Relaxed structures: HMnOCl

In HMnOCl, one Mn atom in 8 was replaced by Al, Fe or Zn. All runs used one cell of 32 atoms, in which the atoms and the lattice relaxed.

Al substituting for Mn in HMnOCl (Cmc21), 1 in 8, spin-polarized, relaxed in r2SCAN:
32
Lattice="-3.4309 6.0171 0.013 -3.4309 -6.0171 -0.013 -3.4309 0.023 10.2993" pbc="T T T"
Mn -3.431 1.987 0.127
Mn -5.348 -1.099 0.226
Mn -1.513 -1.099 0.226
O -3.431 -5.573 0.722
O -4.861 -3.188 0.725
O -5.432 2.829 0.738
O -3.431 -0.012 0.817
H -4.798 -3.264 1.69
H -6.862 0.536 1.7
H -5.494 2.753 1.703
H -3.431 0.003 1.786
Cl -5.148 -0.992 3.464
Cl -6.862 2.016 3.538
Cl -3.431 2.005 3.473
Cl -5.144 5.025 3.477
Mn -6.862 -1.979 5.099
Mn -5.158 -4.991 5.164
Mn -3.431 -1.962 5.168
Mn -5.134 1.026 5.177
O -5.153 -2.989 5.937
O -5.14 3.028 5.95
O -6.862 0.004 5.962
O -3.431 0.012 5.973
H -5.175 -2.976 6.907
H -6.862 -0.02 6.93
H -3.431 -0.003 6.943
H -5.118 3.041 6.919
Cl -6.862 -2.062 8.687
Cl -8.633 1.072 8.676
Cl -5.091 1.072 8.676
Cl -6.862 4.039 8.696
Al -6.862 -3.94 10.098

Al substituting for Mn in HMnOCl (Cmc21), 1 in 8, spin-polarized, relaxed in PBEsol:
32
Lattice="-3.3864 5.9346 0.0197 -3.3864 -5.9346 -0.0197 -3.3864 0.0345 10.1326" pbc="T T T"
Mn -5.202 -1.045 0.214
Mn -1.571 -1.045 0.214
Mn -3.386 1.986 0.162
O -4.823 -3.133 0.741
O -6.773 0.389 0.741
O -3.386 0.007 0.813
O -5.337 2.802 0.761
H -4.736 -3.205 1.722
H -6.773 0.501 1.722
H -5.423 2.729 1.742
H -3.386 0.025 1.798
Cl -5.086 -1.012 3.33
Cl -5.074 4.922 3.35
Cl -6.773 1.963 3.437
Cl -3.386 1.952 3.363
Mn -5.099 -4.91 5.048
Mn -6.773 -1.94 4.987
Mn -3.386 -1.913 5.042
Mn -5.061 1.024 5.068
O -5.081 -2.943 5.818
O -6.773 -0.005 5.842
O -5.078 2.992 5.838
O -3.386 0 5.87
H -5.106 -2.948 6.802
H -6.773 -0.045 6.822
H -5.053 2.986 6.822
H -3.386 -0.018 6.854
Cl -8.512 1.098 8.515
Cl -5.034 1.098 8.515
Cl -6.773 -1.977 8.551
Cl -6.773 4.022 8.656
Al -6.773 -3.884 9.94

Al substituting for Mn in HMnOCl (Cmc21), 1 in 8, spin-polarized, relaxed in HSE06:
32
Lattice="-3.4492 6.0308 0.0103 -3.4492 -6.0308 -0.0103 -3.4492 0.0178 10.5622" pbc="T T T"
Mn -3.449 1.997 0.124
Mn -5.364 -1.102 0.205
Mn -1.534 -1.102 0.205
O -3.449 -5.591 0.736
O -4.872 -3.196 0.74
O -3.449 -0.014 0.841
O -5.475 2.835 0.75
H -4.814 -3.264 1.702
H -6.898 0.526 1.709
H -5.534 2.767 1.712
H -3.449 -0.003 1.806
Cl -5.171 -0.991 3.618
Cl -6.898 2.021 3.636
Cl -3.449 2.011 3.616
Cl -5.176 5.04 3.628
Mn -6.898 -1.991 5.239
Mn -5.185 -5.008 5.281
Mn -3.449 -1.973 5.296
Mn -5.162 1.022 5.291
O -5.177 -3.002 6.085
O -6.898 0.012 6.104
O -3.449 0.017 6.119
O -5.171 3.029 6.095
H -5.19 -2.994 7.051
H -6.898 0 7.068
H -3.449 0.004 7.085
H -5.158 3.037 7.061
Cl -6.898 4.041 8.93
Cl -6.898 -2.091 8.958
Cl -8.687 1.069 8.957
Cl -5.11 1.069 8.957
Al -6.898 -3.962 10.381

Fe substituting for Mn in HMnOCl (Cmc21), 1 in 8, spin-polarized, relaxed in r2SCAN:
32
Lattice="-3.4802 6.0101 0.0052 -3.4802 -6.0101 -0.0052 -3.4802 0.009 10.2996" pbc="T T T"
Mn -5.218 -1.015 0.045
Mn -1.743 -1.015 0.045
Mn -3.48 2.001 0.073
O -5.165 -3.031 0.781
O -3.48 -0.012 0.822
O -6.96 0.082 0.764
O -5.276 2.979 0.786
H -5.087 -3.048 1.746
H -6.96 0.165 1.73
H -3.48 -0.021 1.792
H -5.353 2.963 1.752
Cl -5.221 -1.006 3.494
Cl -6.96 1.998 3.521
Cl -3.48 1.995 3.503
Cl -5.219 5.004 3.499
Mn -5.222 -4.998 5.166
Mn -6.96 -1.994 5.151
Mn -3.48 -1.989 5.163
Mn -5.219 1.012 5.172
O -5.22 -2.994 5.952
O -6.96 0.001 5.953
O -3.48 0.006 5.959
O -5.22 3.016 5.957
H -5.226 -2.997 6.921
H -6.96 0 6.922
H -3.48 0.005 6.928
H -5.214 3.013 6.927
Cl -6.96 -2.015 8.661
Cl -8.682 1.011 8.663
Cl -5.238 1.011 8.663
Cl -6.96 4.028 8.703
Fe -6.96 -4.029 10.181

Fe substituting for Mn in HMnOCl (Cmc21), 1 in 8, spin-polarized, relaxed in PBEsol:
32
Lattice="-3.4319 5.9147 0.004 -3.4319 -5.9147 -0.004 -3.4319 0.0069 10.1508" pbc="T T T"
Mn -5.149 -1.003 0.055
Mn -1.715 -1.003 0.055
Mn -3.432 1.971 0.083
O -6.864 0.082 0.748
O -5.08 -2.985 0.769
O -3.432 -0.012 0.812
O -5.216 2.93 0.773
H -4.985 -3.004 1.749
H -6.864 0.193 1.729
H -3.432 -0.018 1.798
H -5.311 2.911 1.753
Cl -5.148 -1.011 3.418
Cl -6.864 1.947 3.435
Cl -3.432 1.944 3.425
Cl -5.148 4.904 3.422
Mn -5.151 -4.919 5.09
Mn -6.864 -1.962 5.078
Mn -3.432 -1.955 5.089
Mn -5.144 0.996 5.094
O -5.146 -2.951 5.866
O -6.864 0.001 5.864
O -3.432 0.003 5.876
O -5.149 2.964 5.87
H -6.864 -0.003 6.848
H -5.154 -2.961 6.851
H -3.432 0.001 6.861
H -5.142 2.953 6.855
Cl -6.864 -1.958 8.505
Cl -8.559 1.013 8.512
Cl -5.168 1.013 8.512
Cl -6.864 3.98 8.559
Fe -6.864 -3.966 9.998

Fe substituting for Mn in HMnOCl (Cmc21), 1 in 8, spin-polarized, relaxed in HSE06:
32
Lattice="-3.4932 6.0329 0.003 -3.4932 -6.0329 -0.003 -3.4932 0.005 10.5517" pbc="T T T"
Mn -5.236 -1.012 0.032
Mn -1.751 -1.012 0.032
Mn -3.493 2.011 0.054
O -5.188 -3.04 0.795
O -3.493 -0.007 0.837
O -6.986 0.072 0.783
O -5.291 2.992 0.798
H -6.986 0.143 1.746
H -5.123 -3.059 1.758
H -3.493 -0.015 1.803
H -5.357 2.974 1.761
Cl -5.239 -1.011 3.629
Cl -6.986 2.005 3.643
Cl -3.493 2.003 3.634
Cl -5.24 5.022 3.632
Mn -5.241 -5.023 5.284
Mn -6.986 -2.007 5.275
Mn -3.493 -2.004 5.284
Mn -5.239 1.01 5.287
O -5.24 -3.01 6.093
O -6.986 0.002 6.093
O -3.493 0.003 6.098
O -5.239 3.022 6.096
H -5.245 -3.013 7.059
H -6.986 0.001 7.058
H -3.493 0.005 7.064
H -5.234 3.019 7.062
Cl -6.986 -2.022 8.918
Cl -8.72 1.012 8.92
Cl -5.253 1.012 8.92
Cl -6.986 4.036 8.953
Fe -6.986 -4.038 10.452

Zn substituting for Mn in HMnOCl (Cmc21), 1 in 8, spin-polarized, relaxed in r2SCAN:
32
Lattice="-3.474 6.0053 0.0018 -3.474 -6.0053 -0.0018 -3.474 0.0031 10.3003" pbc="T T T"
Mn -5.209 -1.003 0.035
Mn -1.74 -1.003 0.035
Mn -3.474 1.998 0.047
O -5.137 -3.049 0.774
O -3.474 -0.001 0.819
O -6.948 0.082 0.773
O -5.285 2.957 0.776
H -5.078 -3.078 1.741
H -6.948 0.149 1.74
H -5.344 2.928 1.743
H -3.474 -0.002 1.789
Cl -5.211 -1.011 3.495
Cl -6.948 1.992 3.515
Cl -3.474 1.991 3.497
Cl -5.211 4.994 3.497
Mn -5.213 -4.997 5.168
Mn -6.948 -1.993 5.154
Mn -3.474 -1.99 5.166
Mn -5.209 1.009 5.17
O -5.212 -2.995 5.955
O -6.948 0.003 5.956
O -3.474 0.003 5.96
O -5.21 3.01 5.957
H -5.219 -2.999 6.924
H -6.948 -0.002 6.925
H -3.474 0.008 6.93
H -5.203 3.006 6.926
Cl -6.948 -2.001 8.669
Cl -8.691 1.014 8.662
Cl -5.205 1.014 8.662
Cl -6.948 4.011 8.7
Zn -6.948 -4.004 10.244

Zn substituting for Mn in HMnOCl (Cmc21), 1 in 8, spin-polarized, relaxed in PBEsol:
32
Lattice="-3.4338 5.9161 0.004 -3.4338 -5.9161 -0.004 -3.4338 0.0068 10.1522" pbc="T T T"
Mn -5.15 -0.988 0.036
Mn -1.718 -0.988 0.036
Mn -3.434 1.975 0.061
O -5.085 -2.996 0.761
O -3.434 0.004 0.807
O -6.868 0.074 0.76
O -5.217 2.92 0.765
H -5.013 -3.027 1.742
H -6.868 0.155 1.742
H -5.288 2.889 1.746
H -3.434 0.002 1.792
Cl -5.15 -1.01 3.424
Cl -3.434 1.948 3.425
Cl -6.868 1.951 3.436
Cl -5.151 4.907 3.427
Mn -5.154 -4.92 5.09
Mn -6.868 -1.96 5.082
Mn -3.434 -1.955 5.093
Mn -5.147 0.996 5.094
O -5.151 -2.952 5.867
O -6.868 0.004 5.867
O -3.434 0.005 5.876
O -5.151 2.964 5.871
H -5.154 -2.963 6.851
H -6.868 -0.001 6.852
H -3.434 0.005 6.861
H -5.147 2.953 6.855
Cl -6.868 -1.947 8.521
Cl -8.582 1.011 8.511
Cl -5.154 1.011 8.511
Cl -6.868 3.966 8.546
Zn -6.868 -3.941 10.065

Zn substituting for Mn in HMnOCl (Cmc21), 1 in 8, spin-polarized, relaxed in HSE06:
32
Lattice="-3.4858 6.0245 0.0037 -3.4858 -6.0245 -0.0037 -3.4858 0.0063 10.5468" pbc="T T T"
Mn -5.224 -1.002 0.021
Mn -1.747 -1.002 0.021
Mn -3.486 2.002 0.029
O -5.159 -3.055 0.788
O -3.486 -0.001 0.832
O -6.972 0.079 0.788
O -5.299 2.97 0.791
H -5.108 -3.082 1.752
H -3.486 -0.002 1.798
H -6.972 0.137 1.752
H -5.349 2.943 1.756
Cl -5.228 -1.009 3.625
Cl -6.972 2.004 3.635
Cl -3.486 2.002 3.627
Cl -5.229 5.016 3.629
Mn -5.231 -5.015 5.281
Mn -6.972 -2.001 5.275
Mn -3.486 -1.999 5.284
Mn -5.227 1.01 5.285
O -5.229 -3.006 6.092
O -6.972 0.005 6.093
O -3.486 0.006 6.098
O -5.228 3.019 6.095
H -5.236 -3.011 7.057
H -6.972 0.002 7.059
H -3.486 0.011 7.063
H -5.221 3.014 7.061
Cl -6.972 -2.009 8.918
Cl -8.724 1.022 8.913
Cl -5.219 1.022 8.913
Cl -6.972 4.027 8.949
Zn -6.972 -4.011 10.505
